Relaxed structures: La3Ta on amorphous Al2O3

The learned potential PET-MAD made the oxide and the electrode by melting and quenching. DFT then relaxed the atoms toward forces of 0.1 eV/Å.

A periodic stack of oxide and electrode (Al58La29O87Ta9), relaxed in r2SCAN:
183
Lattice="10.5 0 0 0 10.5 0 0 0 26.9534" pbc="T T T"
O 9.588 0.149 0.01
O 1.616 2.324 0.041
Al 3.028 6.247 0.203
O 6.378 3.627 0.542
O 3.721 4.487 0.605
O 9.183 4.951 0.627
O 6.47 6.098 0.581
Al 0.605 0.883 0.685
O 4.219 1.61 0.697
Al 5.973 1.934 0.698
O 1.925 10.159 0.849
Al 3.758 10.359 0.819
Al 3.061 2.922 1.001
O 1.322 6.269 1.042
Al 1.268 8.198 1.03
Al 5.934 7.779 1.115
Al 7.501 4.838 1.288
O 4.23 7.114 1.41
O 9.945 8.403 1.361
O 5.153 9.642 1.696
Al 10.411 5.54 1.777
O 0.03 1.534 2.267
O 6.417 1.536 2.381
O 6.864 7.833 2.648
O 2.112 8.234 2.642
O 8.215 10.036 2.584
O 2.725 2.797 2.73
O 9.278 6.455 2.834
Al 6.441 10.239 2.798
O 0.538 4.352 2.932
Al 8.722 8.239 2.858
O 7.617 4.353 3.009
Al 3.547 7.184 3.057
Al 1.014 2.657 3.309
Al 9.341 0.686 3.355
Al 6.838 2.824 3.545
O 3.007 5.585 3.502
Al 3.542 3.943 3.897
Al 1.184 8.712 4.033
O 10.343 9.887 4.107
Al 8.473 5.588 4.207
O 8.306 1.955 4.256
O 5.195 3.245 4.329
Al 1.198 5.339 4.393
Al 6.447 7.782 4.444
O 4.493 7.833 4.476
O 6.252 9.73 4.484
O 8.363 8.024 4.638
O 0.846 1.775 4.823
O 1.195 7.109 4.86
O 2.17 3.961 5.084
O 9.969 5.144 5.113
O 6.917 6.035 5.08
O 2.154 9.645 5.119
Al 0.517 0.127 5.782
Al 3.601 8.839 5.757
Al 8.312 2.155 6.099
Al 5.184 2.801 6.126
Al 1.727 2.589 6.236
Al 6.238 10.291 6.168
O 6.547 1.575 6.26
Al 8.733 8.195 6.367
O 3.567 2.219 6.484
O 9.454 0.91 6.556
Al 1.192 7.509 6.63
O 10.427 8.819 6.638
O 4.513 10.112 6.586
O 8.31 3.874 6.718
Al 9.915 4.921 6.911
Al 7.007 5.365 6.868
O 7.286 9.091 6.922
O 5.579 4.241 6.967
O 1.582 0.858 7.091
O 8.619 6.54 7.114
O 2.837 7.934 7.061
O 0.561 3.467 7.279
O 0.702 6.108 7.513
Al 3.392 0.782 7.656
La 10.3 0.927 8.842
La 6.814 7.878 9.151
La 4.974 4.48 9.323
La 1.367 4.431 9.4
La 3.278 8.201 9.452
La 9.968 7.221 9.573
La 8.231 4.21 9.785
La 5.86 0.593 10.47
La 2.747 1.684 10.656
La 5.157 7.077 12.276
La 1.719 9.696 12.357
La 8.696 9.866 12.46
La 6.302 3.361 12.553
La 9.61 2.831 12.667
La 1.683 6.254 12.664
La 8.424 6.417 12.743
La 3.131 3.224 13.14
La 4.534 9.9 13.538
Ta 7.003 0.883 14.482
Ta 0.198 8.795 14.775
Ta 7.74 8.598 15.039
La 10.301 5.669 15.318
La 5.356 5.696 15.365
Ta 2.634 7.468 15.494
La 1.2 1.799 15.576
Ta 4.898 2.432 15.709
Ta 8.993 0.177 16.136
Ta 2.725 4.532 16.072
La 7.899 3.207 16.188
Ta 5.269 8.411 16.241
Ta 6.246 0.242 17.153
La 3.144 10.334 17.211
La 0.145 8.719 17.907
La 7.616 7.696 18.21
La 0.589 4.489 18.388
La 4.313 2.775 18.617
La 3.664 6.732 18.664
Al 0.997 1.368 18.838
La 8.228 1.049 19.529
O 3.532 9.104 19.498
Al 5.248 9.726 19.526
O 1.103 10.298 19.703
O 8.996 9.367 19.926
O 0.203 2.57 19.986
O 7.223 6.045 20.047
O 4.592 4.934 20.275
O 1.948 5.308 20.45
Al 0.822 6.7 20.416
O 6.5 2.975 20.69
Al 2.272 9.464 20.654
Al 6.271 4.73 20.804
O 9.762 6.93 21.389
O 1.929 7.838 21.38
Al 3.284 4.634 21.457
Al 8.011 6.561 21.525
Al 9.426 8.718 21.458
O 5.26 9.469 21.461
Al 0.626 2.941 21.663
O 2.437 3.058 21.834
O 7.406 0.671 21.987
O 7.811 8.234 22.157
O 2.537 10.374 22.167
Al 6.064 2.287 22.289
O 0.024 4.373 22.403
O 7.086 5.339 22.399
Al 6.74 9.576 22.45
O 10.325 1.539 22.541
O 4.784 3.712 22.683
O 10.375 9.386 22.762
O 4.684 1.242 22.928
O 3.359 5.761 22.899
Al 4.235 9.965 22.857
Al 2.46 7.257 22.963
Al 8.622 1.399 23.108
Al 1.077 0.289 23.235
Al 3.41 2.455 23.229
O 7.489 2.786 23.355
Al 0.061 5.303 23.817
O 0.899 6.909 23.82
O 3.455 8.498 23.753
Al 7.385 4.47 23.903
O 5.864 9.634 23.98
O 1.937 1.656 24.081
Al 4.329 4.911 24.199
Al 0.075 8.474 24.312
O 8.572 0.339 24.449
O 8.894 5.129 24.577
O 3.34 3.515 24.741
O 1.322 9.692 24.741
O 5.987 4.65 24.947
O 0.684 4.332 25.247
Al 1.776 2.931 25.299
Al 2.846 8.996 25.348
O 9.492 8.076 25.533
O 4.091 5.999 25.697
Al 6.036 9.84 25.716
Al 8.46 1.112 25.965
Al 9.554 4.263 26
O 9.022 2.683 26.099
O 4.244 9.807 26.123
O 6.703 0.901 26.412
O 2.309 7.86 26.544
Al 5.346 4.97 26.638
O 7.026 8.761 26.834
Al 8.924 8.921 26.892

A periodic stack of oxide and electrode (Al58La29O87Ta9), relaxed in r2SCAN:
183
Lattice="10.5 0 0 0 10.5 0 0 0 26.887" pbc="T T T"
O 4.933 2.47 0.088
Al 6.174 8.682 0.064
O 4.224 5.335 0.176
O 7.084 4.289 0.419
O 6.032 10.336 0.361
O 7.86 8.223 0.473
O 0.66 1.728 0.61
Al 5.405 4.111 0.638
Al 0.924 3.476 0.684
O 4.804 7.86 0.827
Al 2.673 5.354 1.048
Al 5.899 1.329 1.129
O 0.732 9.669 1.172
Al 8.204 3.525 1.472
O 9.958 4.033 1.534
O 7.635 1.787 1.551
O 2.443 3.714 1.719
Al 0.561 7.951 1.777
O 1.818 6.605 1.941
Al 0.926 0.68 2.069
Al 7.958 7.761 2.174
O 9.511 6.984 2.344
O 5.144 4.062 2.428
O 4.884 1.462 2.591
O 6.508 6.832 2.623
Al 4.864 7.607 2.568
Al 8.325 0.553 2.674
O 2.447 1.121 2.802
Al 3.626 2.849 2.813
Al 9.715 5.286 2.851
O 8.058 4.542 3.007
O 10.034 0.847 3.126
O 7.925 9.302 3.078
Al 6.378 5.119 3.23
Al 3.872 0.176 3.28
O 3.9 6.423 3.468
O 4.702 9.113 3.452
O 1.052 8.23 3.65
Al 2.021 6.654 3.789
O 0.471 5.475 4.089
O 7.87 1.284 4.191
O 3.182 3.333 4.51
O 6.068 5.354 4.923
Al 7.93 9.018 4.912
O 3.856 0.286 5.013
Al 9.538 1.107 4.952
Al 0.464 8.771 5.244
Al 4.326 6.118 5.32
O 9.498 9.801 5.303
O 0.175 2.349 5.444
O 7.934 7.391 5.403
O 2.519 6.511 5.492
Al 4.884 9.369 5.473
Al 1.721 3.128 5.624
Al 6.972 1.258 5.691
O 6.589 9.963 5.65
Al 0.12 5.697 5.859
Al 4.273 3.135 6.005
Al 7.424 5.846 6.026
O 4.862 7.686 5.978
O 5.695 2.262 6.074
O 1.622 9.689 6.143
O 8.989 4.871 6.16
O 0.173 7.398 6.362
Al 2.861 0.35 6.487
O 8.507 1.697 6.516
O 1.061 4.413 6.636
O 4.265 4.778 6.63
O 2.852 2.17 6.715
Al 9.638 3.19 6.93
O 4.152 9.812 7.253
La 2.584 7.802 7.589
O 6.695 5.898 7.651
Al 5.082 5.105 8.3
La 5.96 8.204 8.365
La 9.722 8.413 8.572
La 7.921 1.27 9.044
La 1.837 4.186 9.136
La 4.274 1.049 9.198
La 8.265 5.067 9.53
La 0.447 1.367 9.804
La 5.661 3.268 10.943
La 1.783 9.223 11.322
La 8.35 9.251 11.3
La 4.9 10.022 11.875
Ta 2.93 2.292 11.953
La 3.217 5.814 11.995
La 10.311 6.557 12.205
La 8.46 2.597 12.4
La 6.165 6.868 12.516
Ta 0.799 3.718 12.562
Ta 5.062 3.442 13.738
La 0.645 0.569 13.931
Ta 2.892 8.256 14.039
Ta 3.911 0.784 14.305
La 7.592 4.83 14.482
La 7.139 0.6 14.637
Ta 2.639 3.383 14.618
Ta 1.266 5.81 14.845
La 9.146 8.512 14.968
Ta 10.432 3.41 15.137
Ta 3.987 5.903 15.222
La 5.196 8.645 16.069
La 1.876 0.596 16.739
La 5.311 2.615 16.83
La 1.587 7.881 16.958
La 9.238 5.588 17.2
La 9.229 1.833 17.534
La 1.93 4.339 17.779
La 5.7 6.147 18.371
La 7.947 9.266 18.678
Al 7.534 3.744 19.548
Al 1.195 9.605 19.668
O 9.2 3.071 19.774
O 4.341 7.737 19.759
O 5.794 10.245 19.776
O 2.846 5.227 19.921
O 1.508 7.741 19.92
Al 10.257 7.051 20.068
O 9.872 8.849 20.167
O 7.071 5.366 20.263
O 2.872 10.261 20.323
O 6.442 2.563 20.377
Al 2.957 6.88 20.363
Al 4.445 9.372 20.428
O 1.616 2.911 20.464
O 8.23 0.22 20.73
O 0.427 0.731 20.671
Al 6.655 0.869 20.793
Al 10.442 2.51 20.849
Al 2.403 1.319 21.082
O 3.861 2.372 21.201
Al 2.99 3.977 21.161
Al 9.719 10.089 21.429
O 4.784 4.705 21.653
Al 5.406 2.987 21.825
Al 6.428 5.37 21.901
O 10.261 6.701 21.955
O 4.827 9.067 22.148
O 2.891 7.096 22.154
O 0.927 9.218 22.309
O 5.973 1.14 22.478
O 7.23 3.874 22.53
O 10.214 2.837 22.589
Al 1.231 7.548 22.607
O 2.014 1.171 22.823
O 2.328 4.058 22.868
O 6.182 6.871 22.901
Al 4.334 7.472 23.15
O 9.524 10.487 23.136
Al 8.704 3.37 23.409
Al 5.237 10.106 23.538
Al 0.819 0.013 23.561
Al 1.417 2.637 23.71
O 5.087 3.34 23.747
Al 9.727 6.273 23.651
Al 3.646 4.307 24.048
Al 6.147 2.041 24.084
O 6.965 9.602 24.086
O 9.241 4.769 24.241
O 0.861 6.755 24.204
Al 7.031 7.791 24.168
Al 8.424 0.217 24.447
O 7.881 1.946 24.377
O 4.044 6.032 24.41
O 4.077 8.863 24.407
O 8.728 7.534 24.576
O 4.981 0.902 24.765
O 0.53 1.468 24.796
O 1.187 9.51 25.01
O 2.797 3.003 25.076
O 6.011 7.529 25.58
Al 2.809 9.219 25.603
Al 3.758 1.683 25.805
Al 1.21 6.621 25.906
O 9.303 10.13 25.893
Al 4.402 6.818 26.054
Al 0.655 0.364 26.227
O 2.717 7.52 26.218
Al 9.197 8.368 26.16
O 2.803 0.321 26.375
O 1.427 5.005 26.661
O 0.027 7.486 26.867

A periodic stack of oxide and electrode (Al58La29O87Ta9), relaxed in r2SCAN:
183
Lattice="10.5 0 0 0 10.5 0 0 0 27.3239" pbc="T T T"
Al 1.719 5.949 0.035
O 4.883 0.317 0.064
Al 8.879 5.593 0.113
Al 4.237 9.2 0.219
Al 9.738 10.255 0.155
Al 6.25 3.65 0.286
Al 6.615 0.329 0.39
O 1.113 10.199 0.401
O 9.711 1.467 0.584
O 6.906 2.02 0.57
O 8.076 4.146 0.725
O 0.068 5.423 0.729
O 7.965 6.96 0.787
O 1.936 7.571 0.782
Al 1.065 1.414 1.069
Al 6.237 6.761 1.065
O 5.491 5.168 1.162
Al 8.493 2.507 1.335
O 9.449 9.036 1.386
O 2.872 1.625 1.531
O 2.358 4.983 1.499
O 3.842 9.174 1.933
O 6.693 9.825 1.899
Al 3.983 5.053 2.13
Al 7.937 8.44 2.134
Al 0.81 4.579 2.246
O 0.486 2.876 2.345
Al 2.709 7.864 2.371
O 0.482 0.393 2.733
O 6.515 7.396 2.691
Al 10.428 9.281 2.814
O 3.928 6.668 2.897
Al 5.188 9.868 2.933
O 8.007 2.308 2.963
Al 3.485 2.022 3.12
O 5.039 1.114 3.253
O 4.145 3.726 3.274
O 1.281 8.229 3.394
O 8.925 8.713 3.678
Al 0.581 1.747 3.787
Al 6.633 1.802 3.843
O 0.781 5.054 3.985
Al 5.472 7.223 4.107
O 2.254 1.78 4.344
O 4.964 8.905 4.375
O 7.19 0.449 4.783
O 6.116 3.028 5.032
Al 4.742 4.126 4.974
O 5.245 5.804 5.112
O 10.188 1.329 5.236
Al 1.154 7.84 5.155
O 8.544 4.478 5.273
Al 9.996 5.288 5.309
Al 8.597 8.21 5.328
Al 2.026 4.97 5.48
O 10.001 7.099 5.489
O 6.988 7.505 5.481
O 2.339 6.675 5.637
Al 8.626 0.75 5.756
O 3.313 3.941 5.899
O 1.493 9.204 6.144
Al 7.426 3.545 6.172
O 0.633 4.675 6.524
O 8.606 9.585 6.472
La 5.933 9.703 6.474
La 1.565 0.829 6.791
Al 6.034 6.406 6.756
O 7.975 1.986 6.889
O 6.527 4.683 7.163
La 2.729 7.709 7.878
O 0.081 1.839 8.555
La 0.77 4.052 8.767
La 8.382 7.703 8.799
La 8.383 1.168 9.157
Ta 5.638 7.891 9.158
La 5.636 4.529 9.304
Al 0.727 9.279 9.757
La 3.825 0.074 9.884
Al 0.749 1.399 10.419
La 10.404 6.55 11.331
La 3.568 6.983 11.363
La 8.713 3.624 11.887
La 2.297 3.783 12.048
La 6.547 6.615 12.148
La 9.11 9.673 12.141
La 5.682 2.951 12.304
La 5.861 9.964 12.42
La 1.991 9.751 12.629
La 9.753 1.344 14.073
Ta 9.498 7.096 14.089
Ta 0.108 4.596 14.338
Ta 1.605 6.697 14.339
Ta 6.597 1.039 14.847
La 4.396 5.282 15.017
La 2.841 2.106 15.13
La 7.769 3.898 15.459
La 4.117 9.549 15.516
La 7.41 8.339 15.582
La 0.473 9.112 16.291
Ta 1.536 4.891 16.595
Ta 9.655 6.166 16.687
Ta 5.42 2.32 16.902
La 0.063 2.352 17.606
Ta 3.518 3.732 17.904
La 7.314 0.505 17.954
La 2.844 6.986 18.369
La 6.96 5.001 18.627
Al 9.247 8.056 18.812
La 3.218 0.561 18.878
Al 0.23 5.224 19.04
O 9.188 6.22 18.951
O 4.351 5.132 19.213
O 0.331 8.692 19.372
O 8.804 1.221 20.007
O 0.053 3.579 19.986
O 1.367 6.149 20.011
Al 1.895 3.129 20.234
O 8.119 8.714 20.286
O 6.298 6.253 20.688
O 1.852 1.432 20.767
Al 9.103 2.819 20.752
O 7.906 4.084 20.801
Al 4.716 5.479 20.883
Al 0.892 8.753 21.002
Al 8.696 10.274 21.019
O 2.539 9.447 21.232
Al 6.988 7.756 21.325
O 3.653 6.806 21.417
O 2.233 4.286 21.61
Al 2.011 6.066 21.64
O 10.223 9.84 21.825
O 5.378 4.258 22.007
O 5.654 8.721 21.994
Al 7.132 5.021 22.121
Al 2.572 0.706 22.216
O 1.021 7.434 22.198
Al 3.831 8.514 22.159
O 7.521 0.141 22.283
O 9.366 2.438 22.471
O 7.801 6.738 22.528
O 3.341 2.271 22.735
O 4.075 10.389 22.883
Al 5.897 10.297 23.029
Al 4.964 2.898 23.149
Al 2.553 3.875 23.336
Al 8.092 1.541 23.522
O 6.216 1.696 23.556
O 10.042 5.398 23.594
O 2.231 5.734 23.606
Al 10.382 9.805 23.578
Al 9.98 3.598 23.74
O 1.402 0.289 23.789
O 3.21 8.26 23.836
Al 0.686 6.784 23.865
O 9.854 8.063 23.965
Al 8.61 6.68 24.108
O 1.143 3.085 24.154
O 8.988 0.139 24.305
O 4.061 3.881 24.341
O 8.63 2.911 24.744
O 5.514 9.499 24.719
Al 3.707 9.864 24.672
Al 7.582 4.349 24.846
Al 3.109 6.761 24.891
Al 1.774 1.641 25.05
O 4.889 6.487 25.002
O 7.559 7.886 25.033
O 3.411 1.022 25.352
Al 5.857 7.877 25.405
Al 8.584 9.261 25.396
O 1.335 7.135 25.611
O 8.648 5.616 25.669
Al 4.516 4.619 25.853
O 6.288 4.371 25.992
O 10.216 9.207 26.091
O 3.107 9.023 26.221
O 3.051 5.517 26.301
O 1.689 2.104 26.749
Al 1.368 8.716 26.74
O 7.934 10.133 26.791
Al 3.55 1.716 27.123
O 4.49 3.224 27.14
O 5.49 7.942 27.229
